Relaxed structures from a DFT study of these cases:
- an O vacancy with added 2 H near the interface of monoclinic HfO2(001) on amorphous SiO2
- an O vacancy near the interface of monoclinic HfO2(001) on amorphous SiO2

They can include metastable forms and reference structures, such as a clean host or a free molecule. Learned potentials proposed many of the starting structures, and made any amorphous part.

A periodic cell (H2Hf50O177Si39), relaxed in r2SCAN:
268
Lattice="11.4649 0 0 0.1224 11.5557 0 0 0 26.6217" pbc="T T T"
O 0.518 4.082 0.043
O 10.475 1.836 0.095
O 2.868 8.645 0.086
O 7.92 8.84 0.103
O 3.434 11.319 0.087
O 1.163 6.732 0.193
O 6.131 4.162 0.295
O 2.762 2.295 0.505
O 9.627 5.298 0.522
O 0.573 9.309 0.506
O 7.439 0.254 0.613
Hf 5.665 11.404 0.672
O 5.442 7.012 0.751
Hf 3.53 6.78 0.935
Hf 9.977 9.02 0.966
Hf 0.763 2.233 1.215
Hf 7.739 4.496 1.233
Hf 9.106 0.794 1.398
Hf 4.706 3.192 1.381
Hf 2.388 10.098 1.55
Hf 0.115 5.585 1.573
O 3.587 4.899 1.738
Hf 6.802 7.998 1.673
O 1.173 0.315 1.773
O 8.293 2.694 1.806
O 5.826 9.734 1.879
O 10.615 7.359 1.995
O 5.455 1.447 2.364
O 10.111 10.696 2.394
O 0.891 3.775 2.532
O 7.728 6.171 2.453
O 3.27 8.355 2.567
O 10.795 1.748 2.736
O 8.595 8.678 2.712
O 6.275 4.023 2.815
O 1.653 6.277 2.816
O 3.83 10.969 2.784
O 3.522 2.855 3.224
O 10.302 5.116 3.218
O 8.123 0.566 3.28
O 1.222 9.737 3.269
O 5.875 7.593 3.494
Hf 0.189 0.003 3.653
Hf 7.119 2.297 3.685
Hf 2.598 4.623 3.689
Hf 9.477 6.977 3.7
Hf 4.816 9.358 3.751
Hf 3.953 1.058 4.029
Hf 10.838 3.357 4.144
Hf 1.755 7.937 4.129
Hf 8.645 10.31 4.096
Hf 6.298 5.693 4.163
O 1.914 0.788 4.408
O 6.631 10.056 4.447
O 8.833 3.027 4.515
O 4.299 5.399 4.462
O 11.209 7.554 4.568
O 5.846 1.324 5.046
O 1.282 3.643 5.084
O 8.202 5.936 5.106
O 10.527 10.556 5.05
O 3.63 8.255 5.164
O 11.125 1.474 5.343
O 8.929 8.402 5.349
O 6.577 3.791 5.38
O 2.044 6.085 5.408
O 4.35 10.731 5.355
O 3.57 2.056 5.898
O 10.47 4.402 5.938
O 1.346 8.986 5.923
O 8.256 11.314 5.933
O 5.936 6.588 6.039
Hf 1.569 1.732 6.277
Hf 8.458 4.047 6.345
Hf 10.829 8.644 6.333
Hf 6.252 10.976 6.299
Hf 3.91 6.364 6.37
Hf 9.872 0.433 6.733
Hf 5.291 2.767 6.721
Hf 0.734 5.081 6.761
Hf 7.687 7.354 6.76
Hf 3.089 9.651 6.763
O 4.325 4.544 7.137
O 6.681 9.123 7.058
O 2.129 11.451 7.054
O 8.965 2.257 7.173
O 11.325 6.888 7.247
O 6.18 1.056 7.694
O 1.615 3.368 7.679
O 10.864 10.287 7.658
O 8.61 5.668 7.755
O 3.993 7.946 7.782
O 4.765 10.533 7.942
O 0.081 1.289 7.958
O 6.993 3.618 7.98
O 2.402 5.926 8.038
O 9.334 8.207 7.994
O 8.808 0.107 8.543
O 4.237 2.453 8.528
O 2.007 9.296 8.539
O 11.108 4.704 8.595
O 6.65 7.033 8.627
Hf 7.841 1.873 8.946
Hf 3.172 4.193 8.935
Hf 5.679 8.828 8.924
Hf 1.098 11.127 8.901
Hf 10.243 6.546 9.058
Hf 4.681 0.622 9.317
Hf 0.051 2.883 9.361
Hf 7.202 5.245 9.392
Hf 9.401 9.829 9.35
Hf 2.518 7.532 9.495
O 2.693 0.291 9.696
O 7.389 9.598 9.651
O 5.129 4.734 9.819
O 9.557 2.427 9.913
O 0.567 6.997 9.968
H 5.411 3.84 10.078
O 11.294 10.131 10.219
O 1.894 3.212 10.258
O 6.53 0.847 10.362
O 4.503 7.724 10.395
O 8.94 5.442 10.462
O 5.118 10.233 10.517
O 0.448 1.013 10.572
O 7.24 3.324 10.569
O 2.92 5.574 10.64
O 9.731 7.962 10.636
O 4.249 1.79 11.016
O 2.134 8.79 11.135
O 8.995 10.905 11.142
O 11.132 3.915 11.214
Hf 2.321 1.269 11.577
Hf 9.096 3.59 11.634
Hf 5.008 6.055 11.591
Hf 7.066 10.434 11.58
Hf 0.105 8.236 11.701
Hf 1.389 4.679 11.902
Hf 3.882 9.459 11.944
Hf 10.767 11.518 11.852
Hf 5.981 2.096 12.033
O 7.439 8.625 12.175
O 3.075 11.16 12.316
Hf 8.333 6.942 12.393
O 4.992 3.999 12.516
O 1.488 6.814 12.574
O 11.02 9.811 12.729
O 9.658 1.655 12.803
O 2.492 3.083 12.756
O 7.306 0.522 12.926
H 6.426 6.301 12.855
O 10.48 6.982 13.037
O 3.997 7.644 13.018
O 0.753 0.686 13.138
O 7.572 2.969 13.102
O 5.526 10.288 13.119
O 9.249 4.891 13.158
O 4.893 1.307 13.528
Si 3.73 3.801 13.539
O 0.4 4.722 13.607
Si 2.701 6.884 13.635
Si 8.277 1.611 13.678
O 3.174 5.331 13.65
Si 10.538 5.553 13.925
O 1.619 9.848 14.27
Si 5.244 11.432 14.258
O 8.278 7.065 14.392
Si 0.916 11.344 14.473
O 3.956 3.241 14.99
O 2.242 7.432 15.083
O 4.021 10.818 15.11
O 10.861 11.132 15.055
O 8.236 1.591 15.301
O 6.208 0.082 15.441
O 10.437 5.445 15.543
Si 1.565 8.828 15.547
O 8.932 9.307 15.635
O 1.674 0.442 15.682
Si 8.323 7.789 15.802
O 11.468 8.703 15.92
Si 10.37 9.911 16.022
Si 6.917 1.271 16.252
Si 2.986 11.063 16.304
O 6.014 2.621 16.449
Si 4.615 3.45 16.439
O 6.833 7.842 16.401
O 4.736 5.052 16.652
O 2.384 9.597 16.724
O 9.169 7.056 17.008
Si 10.339 5.945 17.078
O 3.526 2.895 17.489
O 0.279 6.609 17.543
O 10.348 10.49 17.514
O 3.518 0.253 17.567
O 4.622 7.614 17.592
O 7.247 0.713 17.735
Si 6.112 8.263 17.765
Si 4.261 6.046 17.852
O 6.312 9.85 17.899
O 2.694 5.919 18.148
O 10.071 4.79 18.233
Si 3.125 1.611 18.369
O 1.548 1.571 18.7
Si 7.06 11.014 18.739
Si 1.296 6.399 18.776
O 5.104 5.527 19.131
Si 10.112 10.604 19.096
O 6.689 7.63 19.156
O 8.507 10.602 19.373
O 10.725 0.396 19.594
O 1.478 7.765 19.607
O 4.036 1.691 19.686
Si 10.768 4.433 19.689
O 0.687 5.271 19.761
Si 0.429 1.472 19.876
O 11.127 2.883 19.919
O 10.834 9.364 19.857
O 5.992 11.324 19.912
Si 6.183 6.35 20
O 7.435 5.407 20.327
Si 0.814 8.944 20.469
O 1.864 10.189 20.46
Si 4.874 0.761 20.701
O 9.842 4.833 20.961
O 1.237 1.06 21.246
O 5.433 6.75 21.393
O 5.91 1.691 21.509
O 3.724 0.011 21.601
Si 8.37 4.997 21.576
Si 2.236 11.28 21.616
O 5.23 4.149 21.969
O 0.607 8.5 22.021
O 7.777 3.592 22.194
Si 6.277 2.981 22.382
Si 5.027 5.663 22.52
O 8.318 6.195 22.694
O 1.732 10.63 23.039
O 3.539 5.8 23.076
Si 0.762 9.342 23.394
O 5.999 5.825 23.805
O 6.059 2.46 23.91
O 10.778 9.808 23.924
Si 7.386 6.599 23.978
O 7.094 8.159 24.247
O 10.115 0.694 24.317
O 11.227 2.979 24.407
O 1.696 4.683 24.354
Si 3.211 5.172 24.543
O 8.275 10.396 24.482
O 3.518 1.426 24.583
O 1.332 8.405 24.584
O 10.69 5.495 24.749
Si 9.804 10.752 24.784
Si 4.797 2.425 24.897
O 4.131 3.885 24.924
Si 0.319 4.356 25.055
Si 11.076 1.605 25.196
O 8.12 6.017 25.308
Si 7.26 9.409 25.284
O 1.11 1.059 25.663
O 3.446 6.228 25.687
O 5.931 10.202 25.703
Si 9.666 6.211 25.769
Si 2.743 1.088 25.971
O 10.12 7.722 25.994
Si 1.368 8.218 26.183
O 5.2 1.827 26.371
O 9.966 10.757 26.405

A periodic cell (H2Hf50O177Si39), relaxed in r2SCAN:
268
Lattice="11.4649 0 0 0.1224 11.5557 0 0 0 26.6217" pbc="T T T"
O 0.524 4.073 0.037
O 10.489 1.823 0.084
O 2.879 8.638 0.073
O 7.933 8.842 0.094
O 3.447 11.313 0.079
O 1.172 6.727 0.189
O 6.138 4.159 0.282
O 2.773 2.29 0.495
O 9.648 5.291 0.52
O 0.587 9.306 0.492
O 7.452 0.25 0.602
O 5.454 7.015 0.733
Hf 5.677 11.402 0.671
Hf 3.546 6.778 0.932
Hf 9.991 9.018 0.956
Hf 0.775 2.23 1.205
Hf 7.75 4.495 1.213
Hf 9.118 0.792 1.386
Hf 4.719 3.189 1.373
Hf 2.403 10.093 1.537
Hf 0.133 5.581 1.568
O 3.606 4.898 1.736
Hf 6.818 7.993 1.659
O 1.188 0.311 1.761
O 8.306 2.693 1.79
O 5.845 9.731 1.873
O 10.633 7.356 1.98
O 5.472 1.445 2.354
O 7.742 6.17 2.429
O 10.125 10.695 2.38
O 0.913 3.77 2.526
O 3.287 8.353 2.556
O 10.813 1.747 2.727
O 8.611 8.676 2.698
O 6.292 4.022 2.802
O 1.673 6.273 2.816
O 3.849 10.965 2.771
O 3.539 2.852 3.214
O 10.327 5.118 3.214
O 8.137 0.567 3.266
O 1.24 9.734 3.256
O 5.887 7.587 3.479
Hf 0.212 0.004 3.641
Hf 7.14 2.3 3.673
Hf 2.622 4.62 3.685
Hf 9.496 6.977 3.685
Hf 4.835 9.355 3.741
Hf 3.971 1.054 4.018
Hf 10.865 3.358 4.138
Hf 6.315 5.691 4.147
Hf 1.778 7.936 4.121
Hf 8.662 10.311 4.079
O 1.933 0.784 4.399
O 6.651 10.047 4.437
O 8.86 3.031 4.495
O 4.318 5.394 4.462
O 11.229 7.564 4.55
O 5.865 1.323 5.03
O 10.546 10.556 5.034
O 1.313 3.642 5.084
O 8.215 5.941 5.071
O 3.651 8.251 5.158
O 11.15 1.478 5.336
O 8.949 8.405 5.332
O 4.371 10.729 5.344
O 6.602 3.79 5.37
O 2.067 6.084 5.418
O 3.59 2.049 5.884
O 10.503 4.406 5.93
O 1.368 9 5.904
O 8.278 11.319 5.912
O 5.954 6.597 6.026
Hf 1.595 1.732 6.28
Hf 8.486 4.051 6.325
Hf 10.852 8.667 6.302
Hf 6.274 10.979 6.288
Hf 3.931 6.357 6.377
Hf 9.89 0.446 6.715
Hf 5.311 2.753 6.708
Hf 7.699 7.361 6.734
Hf 0.784 5.055 6.768
Hf 3.113 9.65 6.753
O 4.367 4.539 7.129
O 6.711 9.142 7.066
O 2.151 11.447 7.05
O 8.984 2.263 7.162
O 11.373 6.902 7.221
O 10.882 10.303 7.639
O 6.201 1.046 7.678
O 1.635 3.354 7.688
O 8.594 5.679 7.693
O 4.014 7.946 7.779
O 4.777 10.532 7.934
O 0.103 1.278 7.951
O 7.006 3.589 7.978
O 9.363 8.237 7.967
O 2.447 5.906 8.067
O 8.805 0.102 8.518
O 4.254 2.439 8.505
O 2.021 9.288 8.528
O 11.104 4.697 8.587
O 6.683 7.062 8.621
Hf 5.687 8.842 8.924
Hf 1.109 11.11 8.89
Hf 7.856 1.879 8.951
Hf 3.331 4.222 9.006
Hf 10.295 6.622 8.98
Hf 4.683 0.626 9.302
Hf 0.146 2.866 9.347
Hf 7.07 5.226 9.329
Hf 9.384 9.861 9.335
Hf 2.537 7.536 9.495
H 9.55 4.538 9.551
O 2.698 0.285 9.687
O 7.399 9.577 9.69
O 5.135 4.923 9.79
O 9.607 2.435 9.875
O 0.574 7.03 9.939
O 9.09 5.165 10.161
O 11.272 10.113 10.202
O 6.525 0.861 10.338
O 1.959 3.227 10.267
O 4.503 7.77 10.409
O 5.123 10.25 10.516
O 0.465 1.001 10.563
O 7.322 3.279 10.601
O 9.7 7.852 10.642
O 2.908 5.605 10.706
O 4.242 1.781 11.008
O 2.117 8.787 11.137
O 8.989 10.96 11.115
O 11.172 3.85 11.226
Hf 4.995 6.032 11.543
Hf 2.331 1.263 11.578
Hf 7.047 10.493 11.582
Hf 9.129 3.477 11.695
Hf 11.548 8.212 11.702
Hf 10.772 11.507 11.836
Hf 1.403 4.655 11.93
Hf 3.874 9.451 11.938
Hf 5.973 2.184 11.968
O 7.528 8.761 12.312
O 3.042 11.147 12.31
O 4.976 4.032 12.533
Hf 8.28 7.03 12.517
O 1.439 6.81 12.585
O 11.004 9.803 12.706
O 9.631 1.651 12.819
O 2.491 3.061 12.788
H 6.362 6.422 12.848
O 7.28 0.549 12.913
O 9.242 4.97 13.029
O 3.95 7.646 13.017
O 0.718 0.684 13.149
O 10.446 7.061 13.145
O 5.492 10.331 13.111
O 7.57 2.988 13.152
O 4.895 1.375 13.499
Si 3.723 3.801 13.563
O 0.35 4.73 13.605
O 3.117 5.321 13.648
Si 2.664 6.884 13.636
Si 8.238 1.608 13.703
Si 10.5 5.576 13.918
Si 5.211 11.497 14.231
O 1.58 9.852 14.281
O 8.201 6.998 14.49
Si 0.868 11.341 14.484
O 3.951 3.272 15.023
O 10.806 11.107 15.044
O 2.214 7.432 15.088
O 3.964 10.917 15.07
O 8.222 1.574 15.323
O 6.164 0.116 15.435
O 10.339 5.393 15.53
Si 1.558 8.835 15.56
O 1.596 0.439 15.714
O 8.921 9.261 15.669
Si 8.299 7.759 15.882
O 11.472 8.715 15.979
Si 10.349 9.9 16.043
Si 6.89 1.28 16.266
Si 2.956 11.096 16.296
O 6.012 2.644 16.474
Si 4.615 3.474 16.469
O 6.815 7.829 16.479
O 4.748 5.075 16.687
O 2.413 9.606 16.711
Si 10.313 5.886 17.074
O 9.163 7.021 17.064
O 3.524 2.923 17.519
O 0.278 6.525 17.493
O 10.312 10.51 17.522
O 3.494 0.282 17.559
O 4.59 7.634 17.64
O 7.221 0.719 17.746
Si 6.077 8.286 17.818
Si 4.253 6.059 17.886
O 6.28 9.873 17.909
O 10.055 4.742 18.239
O 2.687 5.906 18.165
Si 3.108 1.629 18.38
O 1.531 1.591 18.712
Si 1.273 6.378 18.755
Si 7.038 11.026 18.755
Si 10.088 10.615 19.106
O 5.095 5.553 19.17
O 6.656 7.677 19.216
O 8.483 10.613 19.388
O 10.71 0.401 19.602
O 1.423 7.766 19.557
O 4.015 1.689 19.701
Si 10.754 4.421 19.702
O 0.668 5.267 19.76
Si 0.418 1.47 19.891
O 10.805 9.373 19.867
O 5.975 11.328 19.931
O 11.115 2.878 19.961
Si 6.172 6.377 20.039
O 7.432 5.436 20.343
Si 0.79 8.935 20.454
O 1.85 10.174 20.451
Si 4.854 0.761 20.715
O 9.834 4.844 20.969
O 1.228 1.042 21.253
O 5.434 6.767 21.438
O 5.887 1.694 21.522
Si 8.364 5.002 21.586
Si 2.224 11.259 21.614
O 3.832 11.551 21.607
O 5.232 4.157 21.979
O 0.603 8.474 22.006
O 7.775 3.588 22.182
Si 6.274 2.984 22.385
Si 5.026 5.664 22.546
O 8.314 6.184 22.719
O 1.724 10.603 23.033
O 3.534 5.798 23.086
Si 0.756 9.314 23.382
O 5.995 5.813 23.835
O 6.072 2.467 23.916
O 10.772 9.781 23.908
Si 7.382 6.59 24.001
O 10.135 0.675 24.3
O 1.693 4.673 24.349
O 7.094 8.152 24.254
O 11.229 2.968 24.399
Si 3.206 5.161 24.548
O 8.278 10.393 24.47
O 3.533 1.416 24.575
O 1.332 8.383 24.573
O 10.687 5.483 24.741
Si 9.811 10.739 24.769
Si 4.806 2.42 24.896
O 4.128 3.875 24.924
Si 0.316 4.345 25.049
Si 11.089 1.591 25.184
O 8.12 6.012 25.333
Si 7.266 9.41 25.279
O 1.124 1.052 25.65
O 3.446 6.215 25.691
O 5.937 10.202 25.699
Si 9.676 6.205 25.77
Si 2.756 1.081 25.963
O 10.129 7.716 25.985
Si 1.379 8.209 26.174
O 5.21 1.821 26.367
O 9.977 10.748 26.389

A periodic cell (H2Hf50O177Si39), relaxed in r2SCAN:
268
Lattice="11.4649 0 0 0.1224 11.5557 0 0 0 26.6217" pbc="T T T"
O 0.525 4.066 0.039
O 10.48 1.823 0.089
O 2.873 8.627 0.084
O 7.928 8.839 0.112
O 3.435 11.302 0.078
O 1.159 6.718 0.191
O 6.123 4.147 0.279
O 2.764 2.277 0.498
O 9.647 5.277 0.539
O 0.579 9.296 0.499
O 7.44 0.239 0.613
O 5.451 6.996 0.746
Hf 5.664 11.395 0.681
Hf 3.54 6.766 0.946
Hf 9.986 9.007 0.968
Hf 0.767 2.218 1.209
Hf 7.734 4.484 1.213
Hf 9.11 0.779 1.39
Hf 4.707 3.179 1.372
Hf 2.394 10.083 1.542
Hf 0.127 5.569 1.576
O 3.594 4.884 1.742
Hf 6.813 7.978 1.67
O 1.178 0.298 1.764
O 8.29 2.68 1.784
O 5.836 9.714 1.876
O 10.626 7.345 1.992
O 5.461 1.435 2.35
O 7.738 6.152 2.444
O 10.118 10.68 2.388
O 0.905 3.756 2.533
O 3.279 8.341 2.561
O 10.802 1.735 2.728
O 8.605 8.658 2.713
O 6.279 4.012 2.798
O 1.669 6.26 2.817
O 3.845 10.956 2.766
O 3.533 2.84 3.223
O 10.329 5.106 3.229
O 8.132 0.551 3.274
O 1.236 9.722 3.266
O 5.878 7.569 3.487
Hf 0.324 11.546 3.646
Hf 7.124 2.284 3.667
Hf 2.608 4.603 3.694
Hf 9.487 6.958 3.697
Hf 4.823 9.338 3.74
Hf 3.958 1.04 4.021
Hf 10.856 3.34 4.142
Hf 1.763 7.918 4.125
Hf 8.657 10.292 4.087
Hf 6.305 5.673 4.156
O 1.923 0.776 4.399
O 6.643 10.024 4.438
O 8.846 3.026 4.48
O 4.308 5.375 4.468
O 11.219 7.54 4.557
O 5.852 1.302 5.021
O 10.54 10.536 5.038
O 1.302 3.62 5.095
O 8.21 5.913 5.095
O 3.639 8.233 5.157
O 11.137 1.454 5.33
O 4.358 10.711 5.338
O 6.585 3.764 5.358
O 2.052 6.063 5.419
O 8.94 8.376 5.355
O 3.579 2.029 5.901
O 1.351 8.954 5.917
O 8.27 11.28 5.922
O 10.49 4.363 5.951
O 5.945 6.571 6.036
Hf 1.575 1.724 6.284
Hf 8.474 4.027 6.315
Hf 10.84 8.601 6.335
Hf 6.266 10.946 6.283
Hf 3.916 6.34 6.376
Hf 9.898 0.394 6.705
Hf 5.303 2.732 6.703
Hf 3.093 9.634 6.744
Hf 0.76 5.048 6.791
Hf 7.689 7.335 6.76
O 2.123 11.428 7.031
O 8.962 2.212 7.115
O 4.366 4.523 7.144
O 6.696 9.107 7.073
O 11.301 6.842 7.236
O 6.194 1.027 7.646
O 10.872 10.251 7.642
O 1.636 3.338 7.713
O 8.568 5.625 7.74
O 3.994 7.932 7.773
O 0.087 1.274 7.945
O 7.001 3.581 7.945
O 4.767 10.501 7.922
O 9.33 8.173 8.013
O 2.435 5.896 8.051
O 8.826 0.063 8.525
O 4.274 2.425 8.54
O 2.003 9.282 8.511
O 11.122 4.694 8.621
O 6.658 7.02 8.638
Hf 7.904 1.843 8.888
Hf 5.658 8.793 8.927
Hf 1.078 11.097 8.874
Hf 3.326 4.209 8.997
Hf 10.207 6.51 9.073
Hf 4.686 0.581 9.274
Hf 7.089 5.168 9.326
Hf 0.149 2.886 9.369
Hf 9.375 9.793 9.358
Hf 2.493 7.529 9.474
O 2.689 0.25 9.659
O 7.377 9.535 9.7
O 9.616 2.435 9.859
O 5.105 4.894 9.863
O 0.52 7.076 9.911
O 6.583 0.813 10.244
O 11.254 10.118 10.204
O 2.007 3.183 10.307
O 8.879 5.386 10.422
O 4.466 7.717 10.413
O 0.443 0.987 10.543
O 7.305 3.29 10.509
O 5.118 10.223 10.498
O 2.843 5.608 10.663
O 9.675 7.915 10.689
H 6.698 6.177 11.046
O 4.303 1.603 11.06
O 2.098 8.818 11.102
O 11.226 3.883 11.25
O 8.954 10.905 11.153
Hf 2.297 1.213 11.527
Hf 9.196 3.62 11.576
Hf 7.034 10.442 11.581
Hf 4.791 5.945 11.658
Hf 11.54 8.226 11.697
Hf 6.115 2.178 11.775
Hf 10.743 11.513 11.831
Hf 3.831 9.465 11.9
Hf 1.546 4.603 12.038
O 7.416 8.67 12.306
O 3.008 11.146 12.349
O 5.003 3.855 12.449
Hf 8.307 6.974 12.51
O 1.421 6.856 12.576
O 10.995 9.813 12.711
O 9.626 1.644 12.773
O 2.536 2.894 12.842
O 7.2 0.647 12.863
O 7.588 3.053 13.024
H 6.309 6.252 12.95
O 3.942 7.75 13.018
O 0.689 0.665 13.135
O 9.289 4.913 13.128
O 10.425 7.038 13.132
O 5.45 10.509 13.072
O 3.273 5.393 13.285
Si 3.997 3.123 13.53
O 4.779 1.605 13.594
Si 8.238 1.689 13.626
Si 2.684 6.881 13.593
O 0.432 4.761 13.655
Si 10.549 5.568 13.948
Si 5.026 0.052 14.227
O 1.583 9.835 14.268
O 8.21 7.03 14.477
Si 0.835 11.31 14.462
O 3.895 3.524 15.048
O 10.78 11.075 15.034
O 2.238 7.396 15.07
O 3.92 11.036 15.067
O 8.199 1.67 15.25
O 6.133 0.24 15.379
Si 1.577 8.804 15.536
O 10.387 5.41 15.559
O 1.527 0.424 15.715
O 8.919 9.249 15.709
Si 8.291 7.748 15.895
O 11.487 8.689 15.96
Si 10.362 9.872 16.049
Si 6.891 1.381 16.219
Si 2.903 11.118 16.303
O 6 2.734 16.421
Si 4.607 3.58 16.482
O 6.809 7.816 16.502
O 2.433 9.596 16.679
O 4.794 5.152 16.784
Si 10.32 5.892 17.101
O 9.144 6.998 17.074
O 3.53 2.958 17.506
O 0.265 6.557 17.537
O 10.364 10.485 17.528
O 3.43 0.309 17.568
O 7.22 0.787 17.686
O 4.587 7.71 17.686
Si 6.088 8.333 17.832
O 6.318 9.921 17.858
Si 4.252 6.138 17.951
O 2.684 5.957 18.19
O 10.065 4.745 18.265
Si 3.093 1.679 18.376
O 1.52 1.68 18.721
Si 7.051 11.092 18.704
Si 1.266 6.404 18.789
Si 10.103 10.645 19.1
O 5.062 5.656 19.262
O 6.654 7.759 19.254
O 8.493 10.689 19.345
O 10.731 0.432 19.58
O 1.405 7.792 19.586
O 4.005 1.73 19.692
Si 10.755 4.442 19.735
O 0.676 5.279 19.787
Si 0.421 1.507 19.906
O 10.786 9.41 19.905
O 5.977 11.387 19.874
O 11.098 2.9 20.021
Si 6.179 6.463 20.094
O 7.437 5.508 20.366
Si 0.774 8.963 20.477
O 1.842 10.194 20.458
Si 4.854 0.794 20.69
O 9.831 4.885 20.991
O 1.238 1.061 21.257
O 5.882 1.724 21.504
O 5.472 6.831 21.515
O 3.72 0.011 21.582
Si 8.359 5.034 21.604
Si 2.232 11.277 21.616
O 5.231 4.194 21.973
O 0.599 8.496 22.025
O 7.765 3.61 22.173
Si 6.263 3.01 22.378
Si 5.03 5.689 22.574
O 8.31 6.188 22.763
O 1.739 10.619 23.039
O 3.533 5.816 23.099
Si 0.767 9.334 23.399
O 6.052 2.479 23.903
O 5.989 5.792 23.876
O 10.786 9.799 23.932
Si 7.369 6.58 24.041
O 10.111 0.682 24.314
O 1.676 4.694 24.344
O 7.077 8.142 24.284
O 11.232 2.963 24.4
O 8.277 10.377 24.481
O 3.52 1.407 24.573
Si 3.194 5.164 24.552
O 1.34 8.39 24.582
O 10.665 5.469 24.752
Si 9.804 10.741 24.786
Si 4.791 2.416 24.891
O 4.101 3.866 24.922
Si 0.309 4.343 25.053
Si 11.079 1.59 25.19
Si 7.26 9.405 25.297
O 8.104 6.003 25.376
O 1.112 1.04 25.653
O 3.439 6.207 25.704
O 5.93 10.199 25.707
Si 9.668 6.194 25.791
Si 2.746 1.07 25.962
O 10.119 7.707 25.995
Si 1.375 8.201 26.181
O 5.199 1.812 26.361
O 9.968 10.748 26.405
